Relaxed structures: Cu5Sn4 with Ni on 6 of 15 Cu sites and In on 6 of 12 Sn sites

The cell and atoms relaxed within their starting symmetry. The learned potential PET-MAD chose the sites of any additives.

The crystal (Cu9In6Ni6Sn6), relaxed in r2SCAN:
27
Lattice="7.1618 0.0386 0.0011 -3.5473 6.1587 0.0091 0.0009 -0.079 10.1746" pbc="T T T"
In 1.32 6.171 0.039
Sn 0.918 2.116 0.125
Cu 3.415 2.08 1.286
Cu -0.251 4.145 1.284
Ni 3.597 6.132 1.277
In 5.926 1.859 2.53
In 2.087 4.234 2.506
In 2.287 0.121 2.616
Ni 4.633 4.057 2.616
Cu 3.476 2.104 3.823
Cu -0.202 4.082 3.826
Cu 3.53 6.087 3.886
Sn 1.085 2.091 5.043
Sn 1.054 6.138 5.137
Sn 4.676 4.022 5.245
Cu 7.095 0.064 6.347
Ni 3.376 2.013 6.344
Ni -0.094 4.039 6.353
Sn -1.116 6.037 7.497
In 5.642 2.059 7.57
In 2.334 4.214 7.552
Ni 1.036 2.014 7.664
Cu 7.143 0.002 8.857
Cu 3.357 1.995 8.921
Cu -0.13 4.024 8.906
Ni -1.223 6.087 10.108
Sn 4.528 3.989 10.154
